Relaxed structures from a DFT study of the C40 VSi2(0001) / 7 F atoms per nm² / C40 VSi2(0001) junction

They can include metastable forms and reference structures, such as a clean host or a free molecule. Learned potentials proposed many of the starting structures, and made any amorphous part.

The stack (F5Si84V42), relaxed in r2SCAN under constraints:
131
Lattice="9.0595 0 0 -4.5298 7.8458 0 0 0 35" pbc="T T F"
Si 3.397 0.685 6.5
Si 7.927 0.685 6.5
V 1.132 1.961 6.5
V 5.662 1.961 6.5
Si -1.132 3.238 6.5
Si 3.397 3.238 6.5
Si 1.132 4.608 6.5
Si 5.662 4.608 6.5
V -1.132 5.884 6.5
V 3.397 5.884 6.5
Si -3.397 7.161 6.5
Si 1.132 7.161 6.5
V 2.265 0 8.609
V 6.795 0 8.609
Si -0.027 1.323 8.609
Si 4.503 1.323 8.609
Si 2.292 2.6 8.609
Si 6.822 2.6 8.609
V 0 3.923 8.609
V 4.53 3.923 8.609
Si -2.292 5.246 8.609
Si 2.238 5.246 8.609
Si 0.027 6.523 8.609
Si 4.557 6.523 8.609
V 4.524 0.004 10.718
Si 2.28 1.323 10.724
Si 6.835 1.322 10.699
Si -0.02 2.599 10.731
Si 4.487 2.606 10.702
V -2.256 3.915 10.713
V 2.256 3.93 10.725
Si 0.018 5.245 10.731
Si 4.568 5.244 10.701
Si -2.282 6.517 10.729
Si 2.224 6.528 10.702
V -4.523 7.839 10.714
V 5.669 1.972 12.749
Si 3.385 0.676 12.83
Si 7.922 0.696 12.82
Si 3.396 3.253 12.827
Si 5.661 4.609 12.819
V 3.391 5.881 12.757
Si -3.398 7.148 12.846
Si 1.138 7.176 12.822
V 1.133 1.963 12.871
Si -1.114 3.237 12.862
Si 1.127 4.608 12.86
V -1.132 5.895 12.879
V 6.788 0.041 14.924
Si 4.561 1.305 14.856
Si 6.74 2.64 14.909
V 4.536 3.953 14.918
Si 2.291 5.211 14.918
Si 4.464 6.559 14.902
V -2.309 7.753 14.93
Si 0.02 1.244 15.017
Si 2.358 2.544 15.029
V 0.021 3.857 15.024
Si -2.237 5.151 15.027
Si 0.085 6.51 15.016
F 6.815 0.048 16.827
F 4.58 3.956 16.822
Si 0.913 0.488 17.125
Si 1.104 3.061 17.091
V 5.554 5.758 17.129
Si -1.104 6.93 17.055
V 7.819 1.834 17.154
Si -1.281 4.404 17.151
F 3.862 0.756 17.367
F 5.855 2.07 17.512
F 3.532 5.927 17.461
Si 1.357 4.562 19.231
Si -3.13 7.227 19.215
Si 8.051 0.589 19.336
Si 3.608 0.682 19.31
V 1.285 1.959 19.261
Si -0.902 3.276 19.25
Si 5.795 4.548 19.331
V 3.57 5.776 19.331
V -0.966 5.892 19.25
Si 1.272 7.077 19.334
V 5.869 1.895 19.383
Si 3.567 3.166 19.362
Si 2.426 1.235 21.418
Si 6.969 1.211 21.445
Si 0.177 2.595 21.393
V -2.095 3.853 21.39
Si 0.169 5.145 21.382
Si 4.697 5.147 21.431
Si -2.086 6.519 21.387
Si 2.431 6.489 21.427
V -4.355 7.775 21.385
Si 4.696 2.569 21.454
V 2.421 3.866 21.454
V 0.164 7.8 21.473
Si 1.32 0.582 23.524
Si 5.862 0.577 23.547
V -0.96 1.906 23.524
V 3.564 1.904 23.545
Si 1.265 3.229 23.532
Si 5.817 3.233 23.536
Si -0.939 4.509 23.518
Si 3.598 4.5 23.539
V -3.228 5.828 23.522
V 1.297 5.828 23.531
Si -1.004 7.148 23.532
Si 3.548 7.151 23.527
Si 3.54 0.582 25.639
Si 8.07 0.582 25.639
V 1.303 1.905 25.639
V 5.832 1.905 25.639
Si -0.935 3.229 25.639
Si 3.594 3.229 25.639
Si 1.276 4.505 25.639
Si 5.805 4.505 25.639
V -0.962 5.828 25.639
V 3.567 5.828 25.639
Si -3.2 7.152 25.639
Si 1.33 7.152 25.639
Si 2.435 1.22 27.747
Si 6.965 1.22 27.747
Si 0.17 2.59 27.747
Si 4.7 2.59 27.747
V -2.095 3.867 27.747
V 2.435 3.867 27.747
Si 0.17 5.143 27.747
Si 4.7 5.143 27.747
Si -2.095 6.513 27.747
Si 2.435 6.513 27.747
V -4.36 7.79 27.747
V 0.17 7.79 27.747

The stack (F5Si84V42), relaxed in r2SCAN under constraints:
131
Lattice="9.0595 0 0 -4.5298 7.8458 0 0 0 35" pbc="T T F"
Si 3.397 0.685 6.5
Si 7.927 0.685 6.5
V 1.132 1.961 6.5
V 5.662 1.961 6.5
Si -1.132 3.238 6.5
Si 3.397 3.238 6.5
Si 1.132 4.608 6.5
Si 5.662 4.608 6.5
V -1.132 5.884 6.5
V 3.397 5.884 6.5
Si -3.397 7.161 6.5
Si 1.132 7.161 6.5
V 2.265 0 8.609
V 6.795 0 8.609
Si -0.027 1.323 8.609
Si 4.503 1.323 8.609
Si 2.292 2.6 8.609
Si 6.822 2.6 8.609
V 0 3.923 8.609
V 4.53 3.923 8.609
Si -2.292 5.246 8.609
Si 2.238 5.246 8.609
Si 0.027 6.523 8.609
Si 4.557 6.523 8.609
V 4.52 0.007 10.716
Si 2.284 1.324 10.727
Si 6.831 1.324 10.698
Si -0.02 2.597 10.732
Si 4.49 2.606 10.706
V -2.256 3.916 10.716
V 2.257 3.929 10.721
Si 0.019 5.246 10.729
Si 4.568 5.244 10.702
Si -2.285 6.519 10.729
Si 2.227 6.527 10.701
V -4.519 7.839 10.713
Si 3.391 0.678 12.85
Si 7.93 0.698 12.8
V 5.662 1.957 12.762
Si 3.389 3.243 12.826
Si 5.655 4.616 12.816
V 3.393 5.889 12.76
Si 1.122 7.164 12.807
V 1.141 1.967 12.875
Si -1.119 3.242 12.867
Si 1.121 4.599 12.854
V -1.139 5.882 12.867
Si -3.378 7.158 12.86
V 6.819 0.04 14.853
Si 4.565 1.249 14.901
Si 6.729 2.644 14.919
V 4.521 3.944 14.887
Si 2.275 5.2 14.903
Si 4.475 6.545 14.904
Si 0.05 1.263 14.986
V -0.003 3.885 15.031
Si -2.268 5.159 15.023
Si 0.06 6.5 15.003
V -2.239 7.771 15.021
Si 2.351 2.574 15.06
F 2.661 7.83 16.709
F 4.587 3.813 16.793
Si 0.924 0.464 17.114
V 7.778 1.805 17.079
Si 1.018 3.06 17.112
Si -1.39 4.394 17.134
V 5.379 5.653 17.112
Si -1.382 6.951 17.147
F 5.687 1.734 17.409
F 3.34 5.68 17.421
F 0.828 7.008 17.587
Si 3.295 0.535 19.194
V 1.021 1.824 19.237
Si -1.177 3.143 19.212
Si 1.072 4.424 19.237
Si 1.093 6.853 19.228
Si -3.48 7.041 19.209
Si 7.794 0.449 19.325
V 5.6 1.779 19.269
Si 3.295 3.041 19.284
Si 5.534 4.346 19.316
V -1.307 5.705 19.293
V 3.333 5.65 19.317
V -0.086 7.641 21.332
Si 2.17 1.077 21.352
Si 6.697 1.084 21.39
Si -0.091 2.448 21.361
Si 4.43 2.426 21.382
V 2.167 3.723 21.404
V 6.707 3.715 21.376
Si -0.095 4.997 21.374
Si 4.437 4.996 21.404
Si 2.179 6.35 21.412
Si -2.371 6.385 21.367
V 4.435 7.639 21.375
Si 1.067 0.437 23.483
Si 5.585 0.426 23.485
V 3.3 1.759 23.491
V 7.831 1.756 23.484
Si 1.006 3.079 23.489
Si 5.541 3.078 23.491
Si -1.203 4.361 23.486
Si 3.33 4.352 23.499
V 1.036 5.68 23.502
V 5.574 5.68 23.487
Si -1.248 7.007 23.475
Si 3.281 7.008 23.497
Si 3.275 0.435 25.596
Si 7.805 0.435 25.596
V 1.037 1.758 25.596
V 5.567 1.758 25.596
Si -1.201 3.081 25.596
Si 3.329 3.081 25.596
Si 1.01 4.358 25.596
Si 5.54 4.358 25.596
V -1.228 5.681 25.596
V 3.302 5.681 25.596
Si -3.466 7.004 25.596
Si 1.064 7.004 25.596
Si 2.169 1.073 27.705
Si 6.699 1.073 27.705
Si -0.096 2.443 27.705
Si 4.434 2.443 27.705
V 2.169 3.72 27.705
V 6.699 3.72 27.705
Si -0.096 4.996 27.705
Si 4.434 4.996 27.705
Si -2.36 6.366 27.705
Si 2.169 6.366 27.705
V -0.096 7.643 27.705
V 4.434 7.643 27.705

The stack (F5Si84V42), relaxed in r2SCAN under constraints:
131
Lattice="9.0595 0 0 -4.5298 7.8458 0 0 0 35" pbc="T T F"
Si 3.397 0.685 6.5
Si 7.927 0.685 6.5
V 1.132 1.961 6.5
V 5.662 1.961 6.5
Si -1.132 3.238 6.5
Si 3.397 3.238 6.5
Si 1.132 4.608 6.5
Si 5.662 4.608 6.5
V -1.132 5.884 6.5
V 3.397 5.884 6.5
Si -3.397 7.161 6.5
Si 1.132 7.161 6.5
V 2.265 0 8.609
V 6.795 0 8.609
Si -0.027 1.323 8.609
Si 4.503 1.323 8.609
Si 2.292 2.6 8.609
Si 6.822 2.6 8.609
V 0 3.923 8.609
V 4.53 3.923 8.609
Si -2.292 5.246 8.609
Si 2.238 5.246 8.609
Si 0.027 6.523 8.609
Si 4.557 6.523 8.609
V 0.002 0.002 10.725
Si 2.295 1.319 10.722
Si 6.825 1.319 10.725
Si -0.024 2.597 10.706
Si 4.506 2.594 10.705
V -2.263 3.919 10.703
V 2.258 3.926 10.705
Si 0.017 5.251 10.723
Si 4.553 5.253 10.703
Si -2.281 6.521 10.727
Si 2.228 6.527 10.72
V 0 7.844 10.729
Si 3.404 0.705 12.844
V 1.122 1.954 12.83
V 5.654 1.975 12.833
Si -1.125 3.235 12.806
Si 3.387 3.242 12.792
Si 1.127 4.609 12.821
Si 5.647 4.594 12.781
V 3.401 5.881 12.802
Si -3.388 7.164 12.833
Si 7.922 0.689 12.856
V -1.139 5.885 12.877
Si 1.144 7.167 12.858
V 2.322 0.073 14.922
Si 2.236 2.692 14.888
Si 6.791 2.682 14.88
V -0.01 3.895 14.923
V 4.481 3.917 14.87
Si 2.26 5.242 14.924
Si 4.566 6.481 14.938
Si 0.042 1.247 14.999
Si 4.568 1.279 14.995
Si -2.395 5.205 14.969
Si 0.075 6.485 14.984
V 2.33 7.826 14.986
F -2.221 5.472 16.606
F -0.116 3.872 16.797
F 4.496 3.908 16.778
Si -0.993 7.35 17.012
Si 1.218 0.842 17.074
Si 5.728 0.835 17.091
V -1.069 2.018 17.133
V 3.467 2.153 17.088
Si 3.477 7.187 17.061
F 2.259 3.769 17.384
F 6.695 3.449 17.493
Si 6.901 1.039 19.195
Si 2.368 1.114 19.162
Si -2.144 6.318 19.225
Si 2.355 6.306 19.157
V 0.05 7.674 19.162
V 4.613 7.681 19.163
Si 0.151 2.54 19.261
Si 4.637 2.545 19.273
V -2.083 3.778 19.324
V 2.438 3.802 19.272
Si 0.112 5.109 19.267
Si 4.698 5.113 19.262
Si 3.539 0.566 21.304
Si 8.079 0.555 21.308
V 1.287 1.84 21.32
V 5.816 1.847 21.307
Si -3.272 7.043 21.313
Si 1.252 7.036 21.3
Si -0.982 3.11 21.371
Si 3.53 3.122 21.365
Si 1.274 4.488 21.359
Si 5.805 4.49 21.375
V -1.004 5.77 21.396
V 3.521 5.769 21.358
Si 0.111 1.197 23.441
Si 4.642 1.197 23.436
Si 4.698 6.401 23.446
V -2.121 7.719 23.441
V 2.41 7.718 23.437
Si 2.428 2.464 23.456
Si 6.955 2.462 23.455
V 0.138 3.795 23.461
V 4.666 3.794 23.461
Si -2.154 5.12 23.47
Si 2.38 5.122 23.459
Si 0.177 6.405 23.452
Si 2.43 1.197 25.559
Si 6.96 1.197 25.559
Si 0.111 2.473 25.559
Si 4.641 2.473 25.559
V -2.127 3.797 25.559
V 2.403 3.797 25.559
Si 0.165 5.12 25.559
Si 4.695 5.12 25.559
Si -2.154 6.396 25.559
Si 2.376 6.396 25.559
V -4.392 7.719 25.559
V 0.138 7.719 25.559
Si 3.535 0.559 27.667
Si 8.065 0.559 27.667
V 1.271 1.835 27.667
V 5.8 1.835 27.667
Si -0.994 3.112 27.667
Si 3.535 3.112 27.667
Si 1.271 4.481 27.667
Si 5.8 4.481 27.667
V -0.994 5.758 27.667
V 3.535 5.758 27.667
Si -3.259 7.034 27.667
Si 1.271 7.034 27.667

The stack (F5Si84V42), relaxed in r2SCAN under constraints:
131
Lattice="9.0595 0 0 -4.5298 7.8458 0 0 0 35" pbc="T T F"
Si 3.397 0.685 6.5
Si 7.927 0.685 6.5
V 1.132 1.961 6.5
V 5.662 1.961 6.5
Si -1.132 3.238 6.5
Si 3.397 3.238 6.5
Si 1.132 4.608 6.5
Si 5.662 4.608 6.5
V -1.132 5.884 6.5
V 3.397 5.884 6.5
Si -3.397 7.161 6.5
Si 1.132 7.161 6.5
V 2.265 0 8.609
V 6.795 0 8.609
Si -0.027 1.323 8.609
Si 4.503 1.323 8.609
Si 2.292 2.6 8.609
Si 6.822 2.6 8.609
V 0 3.923 8.609
V 4.53 3.923 8.609
Si -2.292 5.246 8.609
Si 2.238 5.246 8.609
Si 0.027 6.523 8.609
Si 4.557 6.523 8.609
V 9.048 0.004 10.711
Si 2.273 1.33 10.733
Si 6.821 1.329 10.727
Si -0.008 2.593 10.734
Si 4.504 2.594 10.728
V -2.263 3.926 10.715
V 2.276 3.918 10.711
Si 0.042 5.238 10.694
Si 4.545 5.244 10.722
Si -2.307 6.53 10.694
Si 2.25 6.524 10.721
V -0.001 7.842 10.715
V -1.132 5.885 12.733
Si 3.401 0.679 12.816
Si 7.912 0.681 12.841
Si -1.135 3.244 12.816
Si 3.412 3.242 12.842
Si 1.142 4.623 12.795
Si 5.661 4.614 12.83
Si -3.407 7.146 12.794
Si 1.134 7.155 12.829
V 5.662 1.962 12.854
V 3.397 5.884 12.868
V 1.133 1.962 12.952
V -2.277 7.766 14.848
V 0.012 4.002 14.85
Si -2.183 5.183 14.872
Si -0.082 6.586 14.87
Si -0.125 1.296 15.048
Si 4.48 1.324 14.982
Si 6.843 2.597 14.981
V 4.592 3.94 14.97
Si 2.294 5.134 14.975
Si 4.502 6.633 14.974
V 2.202 7.828 14.97
Si 2.39 2.626 15.051
F 0.062 1.488 16.688
F 2.201 2.437 16.692
F 0.154 3.961 16.758
F -2.422 7.813 16.756
V 1.013 5.795 17.035
V -3.273 5.978 17.033
Si 5.689 0.683 17.097
Si 5.644 3.251 17.097
Si 3.444 4.633 17.077
Si 3.353 7.137 17.075
F -1.127 5.894 17.328
Si 5.679 4.568 19.142
Si 1.132 7.209 19.143
Si 3.379 0.708 19.208
Si 7.966 0.714 19.15
V 5.67 1.965 19.179
Si -1.097 3.223 19.207
Si 3.376 3.217 19.15
Si 1.121 4.492 19.203
V -1.124 5.888 19.238
V 3.406 5.89 19.175
Si -3.369 7.284 19.205
V 1.141 1.965 19.315
V 0.007 0.006 21.32
Si 2.283 1.285 21.336
Si 6.8 1.274 21.294
Si -0.002 2.645 21.336
Si 4.54 2.657 21.294
V -2.267 3.943 21.306
V 2.274 3.925 21.319
Si 0.017 5.208 21.307
Si 4.536 5.198 21.283
Si -2.265 6.568 21.308
Si 2.275 6.579 21.283
V 0.018 7.833 21.307
Si 1.166 0.64 23.427
Si 5.695 0.644 23.418
V -1.13 1.964 23.426
V 3.41 1.967 23.426
Si 1.114 3.291 23.427
Si 5.645 3.287 23.418
Si -1.099 4.564 23.422
Si 3.434 4.569 23.417
V -3.39 5.889 23.417
V 1.141 5.887 23.417
Si -1.15 7.212 23.422
Si 3.376 7.207 23.417
Si 3.378 0.642 25.529
Si 7.908 0.642 25.529
V 1.14 1.965 25.529
V 5.67 1.965 25.529
Si -1.098 3.288 25.529
Si 3.432 3.288 25.529
Si 1.113 4.565 25.529
Si 5.643 4.565 25.529
V -1.124 5.888 25.529
V 3.405 5.888 25.529
Si -3.362 7.211 25.529
Si 1.167 7.211 25.529
V 0.008 0.004 27.638
V 4.538 0.004 27.638
Si 2.273 1.28 27.638
Si 6.803 1.28 27.638
Si 0.008 2.65 27.638
Si 4.538 2.65 27.638
V -2.257 3.927 27.638
V 2.273 3.927 27.638
Si 0.008 5.203 27.638
Si 4.538 5.203 27.638
Si -2.257 6.573 27.638
Si 2.273 6.573 27.638

The stack (F5Si84V42), relaxed in r2SCAN under constraints:
131
Lattice="9.0595 0 0 -4.5298 7.8458 0 0 0 35" pbc="T T F"
Si 3.397 0.685 6.5
Si 7.927 0.685 6.5
V 1.132 1.961 6.5
V 5.662 1.961 6.5
Si -1.132 3.238 6.5
Si 3.397 3.238 6.5
Si 1.132 4.608 6.5
Si 5.662 4.608 6.5
V -1.132 5.884 6.5
V 3.397 5.884 6.5
Si -3.397 7.161 6.5
Si 1.132 7.161 6.5
V 2.265 0 8.609
V 6.795 0 8.609
Si -0.027 1.323 8.609
Si 4.503 1.323 8.609
Si 2.292 2.6 8.609
Si 6.822 2.6 8.609
V 0 3.923 8.609
V 4.53 3.923 8.609
Si -2.292 5.246 8.609
Si 2.238 5.246 8.609
Si 0.027 6.523 8.609
Si 4.557 6.523 8.609
V 4.535 0 10.717
V 9.056 0.001 10.709
Si 2.288 1.321 10.725
Si 6.822 1.324 10.724
Si -0.018 2.597 10.722
Si 4.507 2.598 10.722
V -2.263 3.924 10.7
V 2.271 3.921 10.718
Si 0.033 5.241 10.712
Si 4.542 5.253 10.708
Si -2.292 6.525 10.714
Si 2.242 6.527 10.731
Si 3.419 0.684 12.832
Si 7.929 0.684 12.844
V 5.682 1.965 12.846
Si -1.133 3.238 12.814
Si 3.391 3.233 12.832
Si 1.152 4.615 12.831
Si 5.639 4.589 12.784
V -1.125 5.883 12.801
V 3.42 5.89 12.85
Si -3.394 7.166 12.819
Si 1.131 7.158 12.847
V 1.122 1.961 12.86
Si -2.309 5.149 14.831
V 0.053 3.905 14.887
V 4.489 3.91 14.903
V -2.208 7.813 14.899
V 2.221 7.842 14.93
Si -0.046 1.256 15.03
Si 4.509 1.334 14.953
Si 2.308 2.544 14.953
Si 6.874 2.711 15.046
Si 2.239 5.275 14.955
Si -0.015 6.433 15
Si 4.622 6.637 15.042
F 6.556 2.52 16.678
F 4.278 6.411 16.676
F 6.75 0.055 17.036
V 2.509 3.867 17.043
F 4.488 3.955 17.034
V 0.241 7.805 17.042
Si 2.737 1.399 17.066
Si 0.241 2.709 17.066
F -2.388 5.182 17.071
Si 0.494 5.233 17.063
Si -2.291 6.892 17.072
V 6.807 0.024 19.144
Si -0.019 1.249 19.07
Si 4.606 1.359 19.124
Si 2.349 5.302 19.12
Si -0.078 6.426 19.097
Si 2.243 2.543 19.173
Si 6.845 2.665 19.194
V 0.056 3.877 19.238
V 4.536 3.939 19.167
Si 4.612 6.578 19.198
V -2.222 7.791 19.224
Si -2.271 5.152 19.284
Si 1.151 0.672 21.283
Si 5.694 0.669 21.252
V 3.442 1.949 21.282
V -1.096 1.954 21.316
Si 1.176 3.212 21.302
Si 5.683 3.24 21.295
Si -1.088 4.578 21.332
Si 3.429 4.6 21.262
V 1.164 5.867 21.259
Si -1.094 7.143 21.293
Si 3.415 7.168 21.277
V -3.373 5.88 21.369
Si 2.279 1.304 23.398
Si 6.787 1.307 23.397
Si 0.059 2.581 23.411
Si 4.586 2.585 23.407
V -2.234 3.904 23.419
V 2.3 3.911 23.399
Si 0.025 5.236 23.408
Si 4.517 5.228 23.414
Si -2.194 6.51 23.418
Si 2.32 6.512 23.395
V -4.498 7.826 23.411
V 0.038 7.836 23.399
Si 0.062 1.308 25.515
Si 4.592 1.308 25.515
Si 2.273 2.585 25.515
Si 6.803 2.585 25.515
V 0.035 3.908 25.515
V 4.565 3.908 25.515
Si -2.203 5.231 25.515
Si 2.327 5.231 25.515
Si 0.008 6.508 25.515
Si 4.538 6.508 25.515
V -2.23 7.831 25.515
V 2.3 7.831 25.515
Si 1.167 0.67 27.623
Si 5.697 0.67 27.623
V -1.097 1.946 27.623
V 3.432 1.946 27.623
Si 1.167 3.223 27.623
Si 5.697 3.223 27.623
Si -1.097 4.593 27.623
Si 3.432 4.593 27.623
V -3.362 5.869 27.623
V 1.167 5.869 27.623
Si -1.097 7.146 27.623
Si 3.432 7.146 27.623

The stack (F5Si84V42), relaxed in r2SCAN under constraints:
131
Lattice="9.0595 0 0 -4.5298 7.8458 0 0 0 35" pbc="T T F"
Si 3.397 0.685 6.5
Si 7.927 0.685 6.5
V 1.132 1.961 6.5
V 5.662 1.961 6.5
Si -1.132 3.238 6.5
Si 3.397 3.238 6.5
Si 1.132 4.608 6.5
Si 5.662 4.608 6.5
V -1.132 5.884 6.5
V 3.397 5.884 6.5
Si -3.397 7.161 6.5
Si 1.132 7.161 6.5
V 2.265 0 8.609
V 6.795 0 8.609
Si -0.027 1.323 8.609
Si 4.503 1.323 8.609
Si 2.292 2.6 8.609
Si 6.822 2.6 8.609
V 0 3.923 8.609
V 4.53 3.923 8.609
Si -2.292 5.246 8.609
Si 2.238 5.246 8.609
Si 0.027 6.523 8.609
Si 4.557 6.523 8.609
V 0.003 0 10.728
V 4.532 0.001 10.725
Si 2.303 1.317 10.714
Si 6.819 1.323 10.722
Si -0.03 2.598 10.701
Si 4.503 2.595 10.714
V -2.266 3.925 10.709
V 2.267 3.923 10.708
Si 0.029 5.254 10.713
Si 4.555 5.253 10.712
Si -2.294 6.525 10.727
Si 2.239 6.522 10.72
Si 7.911 0.674 12.839
V 1.126 1.95 12.778
V 5.646 1.965 12.832
Si -1.13 3.242 12.8
Si 3.401 3.226 12.822
Si 1.146 4.616 12.812
Si 5.65 4.589 12.806
V -1.121 5.866 12.83
V 3.41 5.885 12.835
Si 1.154 7.171 12.843
Si 3.377 0.686 12.862
Si -3.397 7.159 12.864
Si -0.044 1.377 14.896
Si 2.176 2.635 14.888
Si 6.852 2.652 14.94
V 4.511 3.877 14.933
V 0.018 3.983 14.86
Si -2.339 5.21 14.897
Si 2.332 5.2 14.931
Si -0.01 6.615 14.936
V 2.233 0.023 15.021
V 6.778 0.018 14.992
Si 4.56 1.284 15.009
Si 4.568 6.455 15.021
F 4.41 3.748 16.825
F -0.173 4.301 16.752
V 1.084 5.754 16.981
Si -1.115 7.114 17.043
Si 1.08 0.563 17.129
Si 5.682 0.69 17.116
V 3.379 1.984 17.109
Si 3.408 6.905 17.066
F 6.753 3.55 17.424
F 2.107 3.651 17.399
F 0.101 2.129 17.464
Si 2.294 6.31 19.141
Si 2.263 0.997 19.182
Si 6.854 1.06 19.214
Si -0.095 2.378 19.237
V 6.793 3.681 19.222
Si -2.283 6.227 19.157
V -0.011 7.574 19.17
Si 4.571 2.434 19.264
V 2.301 3.691 19.306
Si -0.018 4.894 19.297
Si 4.544 4.984 19.253
V 4.537 7.53 19.257
Si 3.413 0.433 21.314
Si 7.944 0.431 21.342
V 1.147 1.727 21.306
V 5.676 1.714 21.333
V 3.387 5.632 21.347
Si -3.385 6.895 21.324
Si 1.13 6.914 21.304
Si -1.133 3.012 21.394
Si 3.409 2.985 21.36
Si 1.147 4.362 21.376
Si 5.659 4.356 21.374
V -1.128 5.638 21.351
Si -0.013 1.076 23.446
Si 4.505 1.075 23.445
Si 0.04 6.277 23.446
Si 4.567 6.281 23.448
V -2.254 7.596 23.445
V 2.269 7.599 23.445
Si 2.294 2.345 23.455
Si 6.82 2.343 23.465
V 0.011 3.674 23.472
V 4.532 3.674 23.468
Si -2.281 5.002 23.467
Si 2.251 5.003 23.468
Si 2.298 1.075 25.564
Si 6.828 1.075 25.564
Si -0.021 2.352 25.564
Si 4.509 2.352 25.564
V 2.271 3.675 25.564
V 6.801 3.675 25.564
Si 0.033 4.998 25.564
Si 4.563 4.998 25.564
Si -2.285 6.275 25.564
Si 2.244 6.275 25.564
V 0.006 7.598 25.564
V 4.536 7.598 25.564
Si 3.404 0.437 27.672
Si 7.934 0.437 27.672
V 1.139 1.714 27.672
V 5.669 1.714 27.672
Si -1.126 2.99 27.672
Si 3.404 2.99 27.672
Si 1.139 4.36 27.672
Si 5.669 4.36 27.672
V -1.126 5.637 27.672
V 3.404 5.637 27.672
Si -3.391 6.913 27.672
Si 1.139 6.913 27.672

The stack (F5Si84V42), relaxed in r2SCAN under constraints:
131
Lattice="9.0595 0 0 -4.5298 7.8458 0 0 0 35" pbc="T T F"
Si 3.397 0.685 6.5
Si 7.927 0.685 6.5
V 1.132 1.961 6.5
V 5.662 1.961 6.5
Si -1.132 3.238 6.5
Si 3.397 3.238 6.5
Si 1.132 4.608 6.5
Si 5.662 4.608 6.5
V -1.132 5.884 6.5
V 3.397 5.884 6.5
Si -3.397 7.161 6.5
Si 1.132 7.161 6.5
V 2.265 0 8.609
V 6.795 0 8.609
Si -0.027 1.323 8.609
Si 4.503 1.323 8.609
Si 2.292 2.6 8.609
Si 6.822 2.6 8.609
V 0 3.923 8.609
V 4.53 3.923 8.609
Si -2.292 5.246 8.609
Si 2.238 5.246 8.609
Si 0.027 6.523 8.609
Si 4.557 6.523 8.609
V 9.048 0.004 10.712
Si 2.302 1.317 10.705
Si 6.817 1.319 10.747
Si -0.038 2.603 10.699
Si 4.518 2.595 10.728
V 2.271 3.912 10.718
V 6.783 3.931 10.718
Si 0.029 5.248 10.694
Si 4.545 5.247 10.725
Si -2.307 6.527 10.702
Si 2.243 6.525 10.735
V 0.007 7.841 10.72
Si 3.387 0.679 12.821
V 1.119 1.971 12.753
Si -1.13 3.24 12.815
Si 3.409 3.236 12.84
Si 1.122 4.613 12.788
Si 5.657 4.623 12.84
V -1.131 5.887 12.76
Si -3.396 7.176 12.814
Si 7.95 0.71 12.887
V 5.665 1.96 12.886
V 3.403 5.9 12.876
Si 1.131 7.162 12.859
Si 2.238 2.563 14.873
V 0.051 3.948 14.858
Si -2.194 5.144 14.872
Si 2.285 5.129 14.937
Si -0.099 6.603 14.926
V -2.3 7.826 14.896
Si 4.445 1.358 15.022
Si 6.9 2.567 15.03
V 4.578 3.912 14.975
Si 4.499 6.708 14.996
V 2.223 7.83 14.974
Si 0.033 1.377 15.203
F 0.248 3.912 16.801
F -2.383 7.737 16.833
F 0.148 1.496 16.925
Si 3.433 4.671 16.975
V 0.995 5.722 16.963
Si 5.575 0.52 17.07
Si 5.473 3.059 17.078
V -3.341 5.912 17.057
Si 3.335 7.135 17.108
F -1.307 5.629 17.341
F 2.198 2.473 17.829
Si 3.265 3.099 19.11
Si 5.473 4.427 19.125
V 3.137 5.663 19.13
Si 0.883 7.053 19.131
Si 7.682 0.527 19.176
V 0.817 1.774 19.156
V 5.4 1.793 19.187
Si -1.363 3.041 19.235
Si -3.603 7.12 19.202
Si 3.202 0.412 19.271
Si 0.813 4.465 19.306
V -1.367 5.744 19.265
Si 2.026 1.129 21.284
Si 6.549 1.097 21.311
Si -0.231 2.465 21.308
Si 4.305 2.466 21.312
V 2.042 3.737 21.265
V 6.558 3.77 21.305
Si 4.296 5.017 21.271
Si -2.515 6.405 21.313
Si 2.031 6.382 21.273
V 4.289 7.663 21.299
Si -0.258 5.05 21.357
V -0.213 7.662 21.353
Si 0.924 0.466 23.406
Si 5.459 0.464 23.43
V 3.164 1.786 23.415
V 7.695 1.79 23.417
Si 0.878 3.118 23.411
Si 5.4 3.112 23.415
Si -1.348 4.377 23.432
Si 3.188 4.386 23.401
V 0.898 5.712 23.418
V 5.421 5.71 23.413
Si -1.403 7.036 23.427
Si 3.137 7.03 23.41
Si 3.134 0.464 25.523
Si 7.664 0.464 25.523
V 0.896 1.787 25.523
V 5.426 1.787 25.523
Si -1.342 3.11 25.523
Si 3.188 3.11 25.523
Si 0.869 4.387 25.523
Si 5.399 4.387 25.523
V -1.369 5.71 25.523
V 3.161 5.71 25.523
Si -3.606 7.033 25.523
Si 0.923 7.033 25.523
Si 2.029 1.102 27.632
Si 6.559 1.102 27.632
Si -0.236 2.472 27.632
Si 4.294 2.472 27.632
V 2.029 3.749 27.632
V 6.559 3.749 27.632
Si -0.236 5.025 27.632
Si 4.294 5.025 27.632
Si -2.501 6.395 27.632
Si 2.029 6.395 27.632
V -0.236 7.672 27.632
V 4.294 7.672 27.632
